Relaxed structures: amorphous Ta68Zr15Ba9Si8 oxide

A learned potential made each cell by melting and quenching, and DFT then relaxed it at 0 K.

A cell of the glass, with its volume free (Ba3O67Si2Ta20Zr5), relaxed in r2SCAN+rVV10:
97
Lattice="11.1448 0 0 0 11.1448 0 0 0 11.1448" pbc="T T T"
O 5.946 5.584 0.279
Ba 1.15 4.399 0.432
O 4.038 7.173 0.411
Zr 4.847 0.349 0.507
O 7.851 6.831 0.694
O 9.725 8.794 0.727
O 2.861 10.763 0.803
O 9.63 0.755 0.958
O 0.811 1.914 1.248
O 10.132 5.795 1.238
Ta 5.813 7.405 1.217
O 3.752 1.907 1.317
Ta 11.09 7.657 1.506
O 7.08 8.93 1.64
Si 10.664 1.276 2.058
O 5.758 0.355 2.241
Ba 5.336 3.692 2.172
O 8.074 3.974 2.154
O 0.939 9.027 2.234
Ta 8.628 5.907 2.31
Ta 2.324 1.543 2.47
O 1.129 6.287 2.581
O 6.654 6.281 2.742
O 5.047 8.291 2.849
O 10.03 2.407 3.042
O 0.44 0.366 3.089
O 9.435 7.502 3.081
O 2.312 3.156 3.193
O 4.149 5.879 3.297
Zr 6.29 9.997 3.378
Si 8.862 3.417 3.483
O 2.859 0.176 3.803
Ta 2.441 6.407 3.9
O 8.227 10.307 3.939
O 9.295 4.937 4.035
Ta 1.325 9.885 4.03
O 2.373 8.242 4.136
Ta 5.589 6.891 4.407
O 10.792 9.29 4.609
O 8.036 2.917 4.741
O 4.923 3.142 4.659
O 6.909 8.248 4.657
Ta 8.962 8.709 4.735
O 5.155 10.71 4.885
O 6.455 5.521 5.29
O 2.104 5.536 5.491
O 4.204 7.088 5.713
Ta 3.623 0.075 5.84
O 8.932 6.974 5.803
O 1.929 10.205 5.808
Zr 8.221 4.794 6.074
O 2.204 1.587 6.187
Ba 8.6 0.986 6.362
Ta 5.058 3.198 6.43
O 8.886 9.501 6.446
O 4.618 1.426 6.888
O 6.822 3.453 6.96
O 9.584 3.598 7.059
Ta 3.098 6.241 7.119
O 3.862 4.482 7.23
O 1.477 7.205 7.238
O 4.087 9.903 7.173
Zr 8.717 7.872 7.666
Ta 1.342 1.837 7.806
O 6.742 8.338 7.793
O 10.914 0.881 7.98
O 8.347 5.726 8.021
O 0.835 3.574 8.099
O 6.398 10.863 8.128
O 4.251 7.434 8.324
O 10.558 8.326 8.485
Ta 5.172 9.105 8.472
Ta 9.999 4.086 8.841
O 8.468 1.734 9.038
O 5.809 5.463 9.041
Ta 0.854 7.355 9.048
O 2.527 5.926 9.13
O 2.41 0.982 9.153
O 10.908 5.659 9.243
O 2.101 8.809 9.379
Ta 7.036 0.641 9.558
O 8.449 7.589 9.704
O 8.722 10.398 9.767
O 4.373 10.2 9.938
Ta 7.419 5.898 9.965
Zr 10.129 0.8 10.091
O 10.631 2.802 10.114
O 8.5 4.413 10.181
Ta 4.237 5.829 10.173
Ta 2.285 10.484 10.179
O 5.685 1.689 10.363
O 6.182 8.155 10.496
O 0.468 10.684 10.477
O 3.643 4.36 11.014
Ta 8.044 9.01 11.045
O 0.839 7.276 11.078
O 6.783 10.642 11.095

A cell of the glass, with its volume free (Ba3O72Si3Ta22Zr4), relaxed in r2SCAN+rVV10:
104
Lattice="11.4366 0 0 0 11.4366 0 0 0 11.4366" pbc="T T T"
O 7.173 8.815 0.384
O 5.848 0.564 0.684
O 6.217 3.739 0.651
O 1.395 2.985 0.766
O 0.152 6.811 0.822
Ta 3.023 3.956 1.04
Si 5.832 5.311 1.014
O 10.362 2.008 1.134
O 0.26 10.212 1.052
O 4.363 8.085 1.414
Ta 0.796 8.413 1.442
O 4.287 5.329 1.518
O 3.95 2.435 1.642
O 7.955 1.919 1.695
Ta 5.872 2.052 1.806
O 6.674 5.948 2.279
Ba 1.392 0.838 2.369
O 8.726 4.484 2.367
O 1.948 4.768 2.523
O 3.225 10.565 2.643
Ta 9.617 2.81 2.703
O 2.016 8.103 2.892
O 10.94 8.481 2.924
Ta 3.951 8.99 2.998
Ba 8.261 8.303 3.182
O 5.831 9.633 3.209
O 5.792 0.916 3.346
O 5.986 3.509 3.257
O 10.967 3.821 3.747
Ta 7.284 4.709 3.682
O 9.993 1.316 3.931
Si 6.263 10.981 4.034
O 7.89 11.002 4.179
Ta 1.759 4.404 4.299
O 1.841 2.487 4.398
O 8.471 3.258 4.414
Ta 0.41 7.855 4.547
O 3.573 4.575 4.778
O 7.31 6.442 4.774
O 3.925 8.285 4.793
O 1.114 6.132 4.907
O 10.169 7.495 5.188
O 2.85 0.517 5.39
Ta 9.084 0.407 5.519
O 5.616 10.775 5.5
Ta 10.116 3.566 5.609
O 6.485 4.409 5.71
O 1.074 9.175 5.665
O 10.248 10.493 5.865
O 5.003 2.022 6.019
O 0.479 3.418 6.161
Ta 4.655 3.792 6.246
Si 6.582 6.004 6.185
Ta 1.801 1.846 6.335
O 9.58 5.137 6.303
O 5.014 6.354 6.381
O 7.977 8.694 6.365
O 9.466 2.028 6.525
Ta 4.275 0.165 6.656
Ta 4.073 8.118 6.657
O 0.573 0.58 6.875
O 7.897 11.356 6.919
O 2.847 3.489 6.975
O 3.481 9.901 6.991
Zr 9.274 7.165 7.116
Ta 0.141 10.073 7.309
O 7.417 6.183 7.517
O 2.58 7.396 7.522
O 10.845 8.402 7.597
O 5.606 8.626 7.691
Ta 7.161 9.757 7.715
O 3.073 1.209 7.797
O 5.042 3.958 8.116
O 5.565 11.342 8.148
O 9.855 6.142 8.816
O 8.366 8.462 8.761
O 1.521 9.678 8.824
O 10.712 10.752 8.902
Zr 3.352 3.019 9.031
O 1.337 2.953 9.11
Ta 2.171 7.837 9.38
Ba 7.419 4.437 9.516
O 7.282 10.325 9.645
O 0.97 6.521 9.762
O 3.856 7.413 9.927
O 4.39 1.574 10.005
Ta 5.659 0.213 10.144
O 9.759 2.002 10.059
O 7.262 1.491 10.287
Ta 0.406 10.328 10.442
Ta 10.555 6.306 10.548
Zr 0.162 2.698 10.627
O 10.581 8.761 10.624
Ta 8.611 9.01 10.596
O 4.762 10.058 10.577
O 3.319 4.237 10.662
O 0.822 0.657 10.782
O 10.53 4.507 10.942
O 6.069 6.209 11.124
O 8.906 7.09 11.146
O 1.769 8.841 11.119
Zr 5.31 8.186 11.17
Ta 8.759 1.204 11.389
O 9.163 10.821 11.404

A cell of the glass, with its volume free (Ba3O72Si2Ta22Zr5), relaxed in r2SCAN+rVV10:
104
Lattice="11.1649 0 0 0 11.1649 0 0 0 11.1649" pbc="T T T"
Ta 0.18 6.892 0.172
O 1.215 2.355 0.267
Zr 5.358 0.894 0.639
O 8.071 9.706 0.608
O 9.626 6.581 0.867
O 1.115 11.004 0.864
O 7.381 1.299 0.977
O 9.439 2.599 1.143
O 6.704 7.306 1.061
O 0.56 5.317 1.239
Ta 11.041 1.316 1.252
Ta 6.158 5.35 1.402
O 4.272 5.803 1.373
O 0.901 8.228 1.392
O 5.899 3.367 1.691
O 7.983 4.601 1.748
O 3.756 1.23 1.788
Ba 2.655 3.774 2.265
Zr 9.919 5.146 2.264
Ta 7.659 10.597 2.299
O 3.034 9.637 2.375
Ta 7.675 2.716 2.479
Ta 1.002 9.808 2.465
O 5.808 10.899 2.507
O 10.483 11.016 2.49
O 0.298 2.368 2.837
O 8.332 0.942 3.223
O 6.273 6.038 3.197
Ta 3.549 0.161 3.354
O 9.2 3.447 3.539
O 8.322 9.485 3.573
O 1.73 0.105 3.686
O 9.151 6.284 3.668
Ba 3.972 7.499 3.674
O 1.975 5.908 3.755
O 0.083 9.141 3.966
O 6.703 2.725 4.115
Si 10.584 2.814 4.181
O 3.501 1.957 4.278
O 0.091 4.243 4.574
Zr 9.916 10.551 4.553
Ta 7.538 6.288 4.662
O 4.385 10.373 4.803
O 10.255 1.48 5.019
Ta 1.401 5.565 5.466
O 5.61 6.664 5.459
O 7.612 4.699 5.595
O 8.073 7.681 5.747
O 4.748 3.983 5.821
Ta 6.615 3.017 6.003
O 0.805 7.387 5.995
Ta 3.417 2.443 6.102
O 2.12 3.752 6.057
O 5.296 1.497 6.228
O 3.132 6.154 6.17
O 8.756 10.575 6.201
O 0.224 10.801 6.272
O 2.691 0.767 6.613
Ta 4.695 10.626 6.706
O 7.959 2.103 6.767
Ta 4.848 5.653 6.855
O 6.026 9.377 6.866
O 0.12 5.437 7.113
Zr 9.567 0.892 7.218
O 10.569 2.725 7.218
O 3.209 9.705 7.427
Zr 7.564 8.266 7.574
Ta 1.434 10.665 7.651
O 6.212 4.191 7.773
O 6.315 6.637 7.816
Ta 0.122 7.383 7.793
O 9.643 8.148 7.786
O 3.881 2.61 8.29
O 8.914 5.048 8.319
O 5.133 0.207 8.42
Ta 10.644 4.093 8.397
O 1.182 8.835 8.431
O 3.952 5.76 8.607
O 10.613 10.777 8.635
O 1.333 3.768 8.887
O 1.702 0.828 9.017
O 8.471 0.888 9.057
Si 4.9 1.616 9.116
Ta 7.223 5.28 9.091
O 7.722 9.533 9.286
O 11.157 6.281 9.469
O 7.603 7.142 9.7
O 10.045 2.973 9.841
Ta 2.292 2.567 9.889
O 6.189 1.94 10.045
Ta 9.444 10.121 10
O 7.774 3.87 10.297
O 3.855 1.288 10.389
O 4.87 7.741 10.358
Ta 8.427 2.13 10.482
Ta 3.839 5.937 10.471
O 10.48 8.726 10.544
O 5.848 5.311 10.599
Ba 2.921 9.54 10.593
O 3.274 4.042 10.726
O 2.245 6.869 10.729
Ta 6.6 8.492 10.805
O 9.776 0.499 11.134
O 5.512 10.175 11.118

A cell of the glass, with its volume free (Ba2O68Si3Ta20Zr5), relaxed in r2SCAN+rVV10:
98
Lattice="11.0602 0 0 0 11.0602 0 0 0 11.0602" pbc="T T T"
Zr 2.924 2.021 0.206
O 8.537 5.584 0.255
O 10.252 7.335 0.258
O 4.014 3.623 0.685
O 6.411 6.808 0.671
O 4.602 0.911 0.765
Ta 8.251 7.494 0.803
O 2.085 10.998 0.836
O 0.503 5.369 0.923
O 6.929 2.911 0.994
O 7.063 0.013 1.121
O 10.797 1.457 1.227
O 1.534 3.209 1.277
O 4.355 9.008 1.29
Ta 10.938 10.558 1.335
Zr 2.708 4.945 1.369
O 2.268 6.912 1.85
Ta 6.23 1.534 1.967
Ta 0.406 7.038 2.017
O 9.341 9.812 2.014
Ta 3.588 10.664 1.959
Ta 5.356 7.699 2.161
O 7.113 8.493 2.226
O 0.674 8.95 2.331
O 4.732 5.813 2.381
O 2.806 1.558 2.526
O 9.266 7.186 2.458
Ta 0.887 2.166 2.834
Ba 8.355 4.162 2.988
O 0.414 0.233 3.174
O 4.959 0.388 3.217
O 5.296 2.998 3.212
O 2.85 4.154 3.327
O 7.567 1.528 3.361
O 2.743 10.141 3.544
O 10.814 3.407 3.718
O 0.313 6.162 3.657
Ta 8.646 8.808 3.658
O 4.843 8.009 3.936
Ta 4.537 4.729 3.989
Zr 3.827 1.789 4.328
O 7.685 7.379 4.445
Ta 1.123 9.527 4.413
O 7.628 10.177 4.403
O 10.294 8.94 4.562
O 1.656 1.981 4.681
O 6.407 4.989 4.839
O 2.084 8.099 5.029
Ta 7.846 0.85 5.199
O 3.65 5.891 5.183
O 9.7 0.902 5.354
Zr 11.019 5.103 5.368
O 9.118 5.321 5.438
O 7.957 2.897 5.568
O 4.497 3.438 5.596
Ta 4.023 7.67 5.783
O 3.602 0.827 5.957
O 6.022 1.42 5.952
O 1.194 10.611 5.987
Ta 7.454 6.41 6.067
Zr 0.317 1.542 6.198
Ta 6.34 3.452 6.302
O 5.822 7.359 6.378
O 3.826 9.441 6.4
O 0.566 3.547 6.717
O 0.18 6.576 6.758
O 8.66 7.519 7.016
O 7.671 11.003 6.981
O 6.898 4.995 7.348
Ta 2.961 10.811 7.332
O 1.819 1.438 7.629
O 3.396 7.202 7.639
Si 10.126 7.32 7.675
O 2.895 4.639 7.761
Ta 6.278 0.734 7.962
O 6.344 2.619 8.156
O 10.222 1.608 8.257
O 10.601 8.747 8.278
O 4.545 0.087 8.361
Ta 1.849 3.225 8.42
O 1.903 9.89 8.674
Ta 2.513 6.184 8.914
O 9.8 6.253 8.875
O 3.393 2.691 9.375
O 0.981 4.772 9.406
Si 0.744 9 9.352
O 7.017 0.197 9.6
O 1.313 7.5 9.66
O 1.079 2.088 10.04
Ta 10.286 1.826 10.064
Ba 6 4.522 10.211
O 9.707 3.575 10.331
O 3.504 5.865 10.417
Ta 10.317 5.461 10.48
O 8 9.002 10.697
O 0.212 9.731 10.69
O 9.301 0.277 10.781
Si 7.827 10.617 10.849

A cell of the glass, with its volume free (Ba3O70Si2Ta22Zr4), relaxed in r2SCAN+rVV10:
101
Lattice="11.3656 0 0 0 11.3656 0 0 0 11.3656" pbc="T T T"
O 9.456 4.741 0.139
Ta 0.909 10.865 0.059
O 2.722 7.432 0.222
Ta 6.239 2.958 0.485
O 1.727 5.17 0.539
Ta 5.998 10.92 0.46
O 9.06 9.828 0.726
O 8.997 7.208 0.932
O 0.02 9.097 1.144
O 2.27 10.267 1.121
O 7.026 1.18 1.315
O 7.126 4.431 1.392
O 11.279 0.239 1.642
O 4.211 5.332 1.691
Ta 8.641 5.531 1.748
Ta 2.649 6.377 1.839
O 4.584 11.058 1.872
O 5.122 2.814 2.025
O 6.92 10.221 2.016
Ba 0.451 2.934 2.198
Ta 10.075 10.267 2.199
O 3.386 8.095 2.494
Si 7.367 0.287 2.69
Ta 3.369 9.951 2.708
O 1.007 6.312 2.89
O 8.943 0.289 2.956
O 9.87 4.792 2.993
Ta 4.244 4.053 3.205
O 7.935 6.349 3.443
O 2.708 3.171 3.579
O 10.054 9.168 3.78
O 2.088 10.916 3.785
O 3.213 5.879 3.868
O 6.559 0.721 3.986
O 11.205 1.858 4.427
O 4.275 9.799 4.44
Ta 1.57 6.437 4.746
O 7.898 3.929 4.799
O 5.132 4.286 4.782
Ta 9.062 5.475 4.776
O 1.185 8.364 4.903
O 10.634 6.716 5.152
Ta 3.067 10.987 5.449
Si 6.086 0.594 5.529
Ba 5.476 6.942 5.527
Ta 10.775 8.745 5.489
O 4.481 0.923 5.576
O 1.174 4.944 5.763
O 10.821 10.669 5.985
O 1.915 0.98 6.094
Ta 11.34 1.25 6.093
O 9.868 4.298 6.199
O 2.905 6.988 6.211
O 6.443 10.557 6.222
O 6.708 1.844 6.345
O 8.077 6.314 6.295
Ta 8.232 2.984 6.445
O 9.483 1.648 6.592
Ba 3.444 3.312 6.55
O 9.382 8.466 6.846
O 2.698 9.838 6.839
O 0.658 2.829 7.209
O 0.396 8.773 7.393
Zr 0.042 4.771 7.536
Ta 2.214 8.114 7.596
O 5.263 5.311 7.726
Ta 8.456 7.12 8.025
O 6.832 8.113 7.993
O 7.822 3.671 8.105
O 1.191 6.368 8.094
Zr 6.703 10.13 8.201
Zr 10.346 10.158 8.235
O 8.514 10.814 8.178
O 11.364 0.554 8.304
O 4.105 8.421 8.351
O 4.917 11.326 8.372
O 9.763 5.692 8.52
O 2.95 2.032 8.994
Zr 0.795 2.185 9.241
O 10.3 3.179 9.228
O 1.164 4.312 9.414
O 9.278 8.325 9.409
Ta 5.459 5.591 9.495
O 7.474 5.847 9.467
O 1.995 8.111 9.532
Ta 3.827 0.547 9.694
Ta 8.836 4.197 9.749
O 3.527 6.013 9.661
O 2.24 10.914 9.921
Ta 1.619 6.075 10.168
Ta 3.91 8.252 10.23
O 11.039 9.957 10.204
O 6.887 10.403 10.302
O 5.324 3.995 10.525
O 5.506 7.315 10.515
O 7.776 2.884 10.683
O 11.332 6.952 10.725
O 4.46 9.982 10.865
O 5.144 1.24 10.993
O 0.908 1.431 11.11
Ta 10.106 8.31 11.177

A cell of the glass, with its volume free (Ba3O69Si3Ta20Zr5), relaxed in r2SCAN+rVV10:
100
Lattice="11.3751 0 0 0 11.3751 0 0 0 11.3751" pbc="T T T"
Zr 11.029 9.182 0.001
O 6.062 9.484 0.051
O 2.226 6.457 0.392
O 4.415 1.328 0.538
O 1.047 1.343 0.625
O 6.374 3.282 0.601
Ta 0.236 5.953 0.698
O 1.424 10.009 0.725
Ta 2.64 0.236 0.796
O 9.266 8.488 0.758
O 9.781 5.792 0.852
Ta 8.321 6.992 1.309
Ta 6.17 1.26 1.517
O 3.054 3.753 1.475
O 3.708 10.069 1.452
O 4.198 7.695 1.575
O 0.473 7.875 1.636
O 10.571 2.941 1.823
Ta 5.505 9.126 1.849
Ta 3.582 5.626 1.93
Ta 2.32 8.603 1.977
O 6.151 10.97 2.276
O 0.603 5.157 2.424
O 7.922 5.192 2.386
O 5.359 5.305 2.368
O 6.947 8.008 2.351
O 2.793 1.029 2.542
O 7.539 2.135 2.605
O 5.064 2.581 2.799
Ta 6.626 3.868 2.819
Si 11.283 3.809 3.012
O 2.565 6.914 3.104
Ta 3.034 2.762 3.327
O 9.314 6.977 3.259
O 1.981 9.536 3.447
O 1.115 2.893 3.616
O 3.336 4.672 3.724
O 5.193 9.199 3.862
O 10.2 4.207 4.176
O 8.348 9.752 4.298
Ta 8.48 5.741 4.387
Ba 11.03 8.521 4.429
O 7.163 4.212 4.577
Ba 9.566 1.256 4.7
Ta 6.855 8.906 4.806
O 3.568 2.124 5.029
O 7.271 7.054 5.053
Zr 2.783 6.319 5.15
O 1.298 5.047 5.628
O 2.112 8.008 5.656
Ba 3.383 10.205 5.769
O 11.079 10.746 5.766
O 9.535 5.85 5.941
O 4.527 6.405 6.14
O 7.845 0.537 6.264
Ta 10.986 4.576 6.285
O 6.32 9.804 6.361
Si 4.106 2.41 6.543
O 10.683 2.833 6.539
O 4.608 3.907 6.708
O 5.245 1.3 6.827
O 11.128 8.391 7.081
Si 5.087 5.367 7.251
O 2.798 2.097 7.428
Ta 6.633 0.157 7.5
O 6.653 5.401 7.575
Ta 11.242 10.327 7.563
O 1.52 11.163 7.88
O 11.195 5.419 7.979
O 9.858 11.296 8.324
O 4.878 10.544 8.402
Ta 11.181 7.24 8.627
O 4.271 5.689 8.659
O 6.321 7.827 8.735
O 7.487 1.51 8.781
O 9.285 7.163 8.767
Ta 2.007 1.408 9.009
O 1.779 6.886 8.978
Zr 7.596 6.262 9.143
O 7.346 10.343 9.076
O 11.354 9.24 9.362
O 0.291 1.909 9.517
O 5.563 3.136 9.529
Ta 5.656 9.309 9.554
O 8.142 4.386 9.762
Zr 8.784 0.168 9.998
O 2.76 2.902 9.959
Ta 3.3 6.607 9.993
O 3.988 8.308 10.063
O 2.786 0.209 10.242
Ta 7.273 2.841 10.212
O 11.214 7.156 10.599
O 9.297 2.161 10.721
Zr 4.279 3.343 11.078
O 0.375 4.258 11.119
O 7.3 6.646 11.17
O 7.163 0.926 11.308
Ta 11.076 2.509 11.337
O 4.297 5.376 11.298
O 10.099 10.943 11.308
